Relaxed surfaces of Ti6O2N (P-31m)

Miller indices refer to the conventional cell with roughly a = 5.2 Å, c = 4.8 Å. A slab's termination, or an adsorbate's site, needn't be the most stable one. Unless it was free, the lattice is the bulk crystal's, which may come from another functional.

A (2-1-11) slab (8 N, 16 O and 48 Ti atoms), relaxed in RPBE:
72
Lattice="7.0946 0 0 -2.7511 13.92 0 0 0 23.8568" pbc="T T F"
N -1.212 12.636 8
O 0.001 1.993 8.227
O 2.449 13.523 8.218
O 3.82 6.556 8.306
O -1.33 8.848 8.305
Ti -2.624 13.848 8.33
Ti 4.013 4.485 8.433
Ti 2.089 2.21 8.457
Ti -1.201 6.786 8.493
Ti 0.745 9.058 8.46
Ti 2.652 11.421 8.486
Ti 5.013 1.757 8.74
Ti -1.558 10.865 8.697
Ti 0.449 13.348 8.675
Ti -0.254 3.997 8.751
Ti 1.785 6.431 8.769
Ti 3.627 8.637 8.785
N 3.567 2.903 9.634
N 2.215 9.834 9.654
Ti 0.18 1.789 10.584
Ti 2.129 4.089 10.605
Ti 4.008 6.435 10.633
Ti -1.182 8.712 10.618
Ti 0.762 11.026 10.578
Ti 2.648 13.396 10.568
O 0.507 13.144 10.739
O 0.011 3.921 10.806
O 1.881 6.19 10.822
O -1.358 10.865 10.755
Ti 3.091 1.35 10.928
Ti 4.983 3.677 10.948
Ti -0.228 6.029 11.015
Ti 1.725 8.321 11.001
Ti 3.621 10.602 10.985
Ti -1.623 12.983 10.989
N 6.832 0.216 11.894
N 5.451 7.181 11.963
Ti 5.417 1.367 12.842
Ti 0.205 3.719 12.909
Ti 2.098 6.046 12.929
Ti 4.06 8.333 12.868
Ti -1.184 10.714 12.872
Ti 0.712 12.996 12.856
O 3.307 1.207 13.035
O 5.177 3.475 13.05
O 1.93 8.172 13.118
O 3.795 10.451 13.102
Ti 1.18 0.961 13.224
Ti 3.619 12.604 13.239
Ti 3.06 3.307 13.252
Ti 5.008 5.607 13.273
Ti -0.211 7.92 13.289
Ti 1.676 10.29 13.278
N 1.621 4.493 14.223
N 0.222 11.482 14.203
Ti 3.403 0.965 15.087
Ti 5.442 3.399 15.105
Ti 0.175 5.639 15.117
Ti -1.19 12.68 15.072
Ti 1.988 7.968 15.182
Ti 3.995 10.451 15.16
Ti 6.389 0.611 15.363
Ti 1.175 2.911 15.424
Ti 3.1 5.186 15.399
Ti -0.215 9.895 15.37
Ti 1.692 12.259 15.397
Ti 5.061 7.468 15.527
O 1.368 0.84 15.551
O 5.188 5.404 15.63
O -0.012 7.793 15.639
O 3.767 12.469 15.552
N 3.649 8.681 15.857

A (2-1-11) slab with N added as an adsorbate (9 N, 16 O and 48 Ti atoms), relaxed in RPBE with the first 47 atoms held:
73
Lattice="7.0946 0 0 -2.7511 13.92 0 0 0 23.8568" pbc="T T F"
N -1.212 12.636 6.75
O 0.001 1.993 6.977
O 2.449 13.523 6.968
O 3.82 6.556 7.056
O -1.33 8.848 7.055
Ti -2.624 13.848 7.08
Ti 2.089 2.21 7.207
Ti 4.013 4.485 7.183
Ti -1.201 6.786 7.243
Ti 0.745 9.058 7.21
Ti 2.652 11.421 7.236
Ti -1.558 10.865 7.447
Ti 0.449 13.348 7.425
Ti 5.013 1.757 7.49
Ti -0.254 3.997 7.501
Ti 1.785 6.431 7.519
Ti 3.627 8.637 7.535
N 3.567 2.903 8.384
N 2.215 9.834 8.404
Ti 0.18 1.789 9.334
Ti 0.762 11.026 9.328
Ti 2.648 13.396 9.318
Ti 2.129 4.089 9.355
Ti 4.008 6.435 9.383
Ti -1.182 8.712 9.368
O -1.358 10.865 9.505
O 0.507 13.144 9.489
O 0.011 3.921 9.556
O 1.881 6.19 9.572
Ti 3.091 1.35 9.678
Ti 4.983 3.677 9.698
Ti 3.621 10.602 9.735
Ti -1.623 12.983 9.739
Ti -0.228 6.029 9.765
Ti 1.725 8.321 9.751
N 6.832 0.216 10.644
N 5.451 7.181 10.713
Ti 5.417 1.367 11.592
Ti 4.06 8.333 11.618
Ti -1.184 10.714 11.622
Ti 0.712 12.996 11.606
Ti 0.205 3.719 11.659
Ti 2.098 6.046 11.679
O 3.307 1.207 11.785
O 5.177 3.475 11.8
O 1.93 8.172 11.868
O 3.795 10.451 11.852
Ti 1.173 0.972 11.958
Ti 3.068 3.305 12.022
Ti 4.997 5.612 12.016
Ti -0.204 7.917 12.038
Ti 1.674 10.288 12.024
Ti 3.619 12.597 11.984
N 1.569 4.532 12.96
N 0.226 11.489 12.954
Ti 3.417 1.066 13.85
Ti -1.19 12.696 13.813
Ti 5.321 3.377 13.874
Ti 0.148 5.652 13.892
Ti 1.972 7.988 13.933
Ti 3.988 10.455 13.913
Ti 6.394 0.63 14.093
Ti -0.223 9.901 14.113
Ti 1.703 12.255 14.136
Ti 1.287 2.904 14.172
Ti 3.112 5.11 14.165
O 1.345 0.835 14.267
N 3.36 3.059 14.323
Ti 5.046 7.478 14.273
O 3.766 12.485 14.288
O 5.191 5.44 14.361
O -0.034 7.8 14.383
N 3.629 8.687 14.608

A (2-1-11) slab with H added as an adsorbate (1 H, 8 N, 16 O and 48 Ti atoms), relaxed in RPBE with the first 37 atoms held:
73
Lattice="7.0946 0 0 -2.7511 13.92 0 0 0 23.8568" pbc="T T F"
N -1.212 12.636 6.75
O 0.001 1.992 6.977
O 2.449 13.523 6.968
O 3.82 6.557 7.055
O -1.33 8.848 7.055
Ti -2.624 13.848 7.08
Ti 2.089 2.21 7.208
Ti 4.013 4.485 7.183
Ti -1.201 6.786 7.243
Ti 0.745 9.058 7.21
Ti 2.652 11.421 7.236
Ti -1.558 10.865 7.447
Ti 0.449 13.348 7.425
Ti 5.013 1.757 7.49
Ti -0.254 3.997 7.502
Ti 1.785 6.431 7.519
Ti 3.627 8.637 7.535
N 3.567 2.903 8.384
N 2.215 9.834 8.404
Ti 0.18 1.789 9.334
Ti 0.762 11.026 9.328
Ti 2.648 13.396 9.318
Ti 2.129 4.089 9.355
Ti 4.008 6.435 9.383
Ti -1.182 8.713 9.368
O -1.358 10.865 9.505
O 0.507 13.144 9.489
O 0.011 3.921 9.556
O 1.881 6.19 9.572
Ti 3.091 1.35 9.678
Ti 4.983 3.677 9.698
Ti 3.621 10.602 9.735
Ti -1.623 12.983 9.739
Ti -0.228 6.029 9.765
Ti 1.725 8.321 9.751
N 6.832 0.216 10.644
N 5.451 7.181 10.713
Ti 5.421 1.363 11.603
Ti 4.058 8.334 11.607
Ti -1.187 10.709 11.619
Ti 0.713 12.99 11.602
Ti 0.216 3.721 11.653
Ti 2.101 6.044 11.682
O 3.308 1.203 11.784
O 5.18 3.481 11.801
O 3.794 10.452 11.85
O 1.93 8.168 11.864
Ti 1.176 0.959 11.985
Ti 3.069 3.307 11.998
Ti 5.011 5.614 12.022
Ti -0.208 7.921 12.036
Ti 1.678 10.281 12.028
Ti 3.612 12.601 11.992
N 0.222 11.472 12.945
N 1.63 4.483 12.982
Ti 3.396 0.948 13.828
Ti 5.457 3.391 13.84
Ti -1.189 12.667 13.811
Ti 0.18 5.639 13.864
Ti 1.991 7.971 13.933
Ti 3.989 10.435 13.912
Ti -0.219 9.888 14.119
Ti 1.684 12.251 14.146
Ti 6.406 0.589 14.166
Ti 1.175 2.917 14.181
Ti 3.111 5.18 14.158
O 1.395 0.816 14.299
Ti 5.054 7.47 14.276
O 3.757 12.467 14.29
O 5.187 5.402 14.368
O -0.014 7.788 14.39
N 3.646 8.675 14.643
H 6.542 2.346 15.035

A (2-1-11) slab with H added as an adsorbate (1 H, 8 N, 16 O and 48 Ti atoms), relaxed in RPBE with the first 37 atoms held:
73
Lattice="7.0946 0 0 -2.7511 13.92 0 0 0 23.8568" pbc="T T F"
N -1.212 12.636 6.75
O 0.001 1.992 6.977
O 2.449 13.523 6.968
O 3.82 6.557 7.055
O -1.33 8.848 7.055
Ti -2.624 13.848 7.08
Ti 2.089 2.21 7.208
Ti 4.013 4.485 7.183
Ti -1.201 6.786 7.243
Ti 0.745 9.058 7.21
Ti 2.652 11.421 7.236
Ti -1.558 10.865 7.447
Ti 0.449 13.348 7.425
Ti 5.013 1.757 7.49
Ti -0.254 3.997 7.502
Ti 1.785 6.431 7.519
Ti 3.627 8.637 7.535
N 3.567 2.903 8.384
N 2.215 9.834 8.404
Ti 0.18 1.789 9.334
Ti 0.762 11.026 9.328
Ti 2.648 13.396 9.318
Ti 2.129 4.089 9.355
Ti 4.008 6.435 9.383
Ti -1.182 8.713 9.368
O -1.358 10.865 9.505
O 0.507 13.144 9.489
O 0.011 3.921 9.556
O 1.881 6.19 9.572
Ti 3.091 1.35 9.678
Ti 4.983 3.677 9.698
Ti 3.621 10.602 9.735
Ti -1.623 12.983 9.739
Ti -0.228 6.029 9.765
Ti 1.725 8.321 9.751
N 6.832 0.216 10.644
N 5.451 7.181 10.713
Ti 5.411 1.373 11.583
Ti 4.061 8.331 11.621
Ti -1.187 10.715 11.621
Ti 0.714 12.994 11.603
Ti 0.214 3.714 11.654
Ti 2.101 6.043 11.676
O 3.301 1.193 11.795
O 5.193 3.482 11.809
O 1.932 8.17 11.869
O 3.794 10.452 11.853
Ti 1.174 0.967 11.978
Ti 3.074 3.299 11.989
Ti 5.009 5.607 12.024
Ti -0.209 7.916 12.041
Ti 1.674 10.286 12.022
Ti 3.613 12.605 11.993
N 1.628 4.489 12.969
N 0.222 11.48 12.952
Ti -1.186 12.687 13.818
Ti 3.464 0.99 13.859
Ti 5.434 3.341 13.874
Ti 0.176 5.627 13.867
Ti 1.989 7.959 13.932
Ti 3.999 10.453 13.909
Ti 3.109 5.179 14.143
Ti -0.22 9.888 14.117
Ti 1.694 12.248 14.141
Ti 6.371 0.622 14.159
Ti 1.198 2.905 14.16
O 1.375 0.842 14.282
Ti 5.059 7.455 14.271
O 3.767 12.479 14.301
O 5.193 5.378 14.36
O -0.014 7.784 14.388
N 3.655 8.678 14.592
H 4.99 1.715 14.949

A (2-1-11) slab with S added as an adsorbate (8 N, 16 O, 1 S and 48 Ti atoms), relaxed in RPBE with the first 37 atoms held:
73
Lattice="7.0946 0 0 -2.7511 13.92 0 0 0 23.8568" pbc="T T F"
N -1.212 12.636 6.75
O 0.001 1.992 6.977
O 2.449 13.523 6.968
O 3.82 6.557 7.055
O -1.33 8.848 7.055
Ti -2.624 13.848 7.08
Ti 2.089 2.21 7.208
Ti 4.013 4.485 7.183
Ti -1.201 6.786 7.243
Ti 0.745 9.058 7.21
Ti 2.652 11.421 7.236
Ti -1.558 10.865 7.447
Ti 0.449 13.348 7.425
Ti 5.013 1.757 7.49
Ti -0.254 3.997 7.502
Ti 1.785 6.431 7.519
Ti 3.627 8.637 7.535
N 3.567 2.903 8.384
N 2.215 9.834 8.404
Ti 0.18 1.789 9.334
Ti 0.762 11.026 9.328
Ti 2.648 13.396 9.318
Ti 2.129 4.089 9.355
Ti 4.008 6.435 9.383
Ti -1.182 8.713 9.368
O -1.358 10.865 9.505
O 0.507 13.144 9.489
O 0.011 3.921 9.556
O 1.881 6.19 9.572
Ti 3.091 1.35 9.678
Ti 4.983 3.677 9.698
Ti 3.621 10.602 9.735
Ti -1.623 12.983 9.739
Ti -0.228 6.029 9.765
Ti 1.725 8.321 9.751
N 6.832 0.216 10.644
N 5.451 7.181 10.713
Ti 5.408 1.372 11.607
Ti 4.059 8.335 11.612
Ti -1.183 10.715 11.621
Ti 0.714 13.01 11.608
Ti 0.192 3.704 11.681
Ti 2.104 6.044 11.69
O 3.292 1.206 11.808
O 5.171 3.49 11.829
O 1.935 8.176 11.866
O 3.797 10.451 11.85
Ti 1.175 0.964 11.954
Ti 3.06 3.307 11.959
Ti 5.008 5.615 12.017
Ti -0.202 7.926 12.035
Ti 1.677 10.292 12.023
Ti 3.621 12.596 11.98
N 0.228 11.492 12.948
N 1.616 4.488 12.987
Ti -1.194 12.686 13.809
Ti 3.417 1.064 13.904
Ti 5.315 3.37 13.926
Ti 0.164 5.651 13.856
Ti 1.989 7.981 13.93
Ti 3.992 10.451 13.91
Ti 6.386 0.627 14.077
Ti -0.208 9.906 14.115
Ti 1.706 12.277 14.128
O 1.332 0.804 14.23
Ti 1.255 2.899 14.207
Ti 3.103 5.123 14.193
O 5.22 5.459 14.317
Ti 5.062 7.483 14.262
O 3.769 12.474 14.284
O -0.018 7.805 14.376
N 3.641 8.687 14.62
S 3.367 3.039 15.547

A (2-1-11) slab with S added as an adsorbate (8 N, 16 O, 1 S and 48 Ti atoms), relaxed in RPBE with the first 37 atoms held:
73
Lattice="7.0946 0 0 -2.7511 13.92 0 0 0 23.8568" pbc="T T F"
N -1.212 12.636 6.75
O 0.001 1.992 6.977
O 2.449 13.523 6.968
O 3.82 6.557 7.055
O -1.33 8.848 7.055
Ti -2.624 13.848 7.08
Ti 2.089 2.21 7.208
Ti 4.013 4.485 7.183
Ti -1.201 6.786 7.243
Ti 0.745 9.058 7.21
Ti 2.652 11.421 7.236
Ti -1.558 10.865 7.447
Ti 0.449 13.348 7.425
Ti 5.013 1.757 7.49
Ti -0.254 3.997 7.502
Ti 1.785 6.431 7.519
Ti 3.627 8.637 7.535
N 3.567 2.903 8.384
N 2.215 9.834 8.404
Ti 0.18 1.789 9.334
Ti 0.762 11.026 9.328
Ti 2.648 13.396 9.318
Ti 2.129 4.089 9.355
Ti 4.008 6.435 9.383
Ti -1.182 8.713 9.368
O -1.358 10.865 9.505
O 0.507 13.144 9.489
O 0.011 3.921 9.556
O 1.881 6.19 9.572
Ti 3.091 1.35 9.678
Ti 4.983 3.677 9.698
Ti 3.621 10.602 9.735
Ti -1.623 12.983 9.739
Ti -0.228 6.029 9.765
Ti 1.725 8.321 9.751
N 6.832 0.216 10.644
N 5.451 7.181 10.713
Ti 5.415 1.369 11.611
Ti 4.061 8.328 11.617
Ti -1.178 10.707 11.624
Ti 0.716 12.993 11.602
Ti 0.206 3.722 11.652
Ti 2.101 6.043 11.669
O 3.302 1.194 11.78
O 5.191 3.483 11.83
O 3.801 10.449 11.846
Ti 1.18 0.968 11.95
O 1.933 8.169 11.869
Ti 3.085 3.298 12.003
Ti 5.006 5.611 12.026
Ti -0.209 7.917 12.042
Ti 1.685 10.281 12.021
Ti 3.618 12.604 12.002
N 0.237 11.477 12.948
N 1.626 4.495 12.958
Ti 3.378 1.005 13.847
Ti -1.186 12.659 13.807
Ti 5.443 3.335 13.917
Ti 0.174 5.633 13.862
Ti 2.001 7.953 13.933
Ti 3.99 10.451 13.897
Ti 1.173 2.921 14.147
Ti 3.104 5.202 14.131
Ti -0.197 9.893 14.129
Ti 6.449 0.637 14.193
O 1.373 0.84 14.247
Ti 1.681 12.24 14.156
Ti 5.067 7.463 14.281
O 3.787 12.467 14.297
O 5.19 5.387 14.365
O -0.002 7.786 14.387
N 3.661 8.678 14.601
S 4.803 1.397 15.691
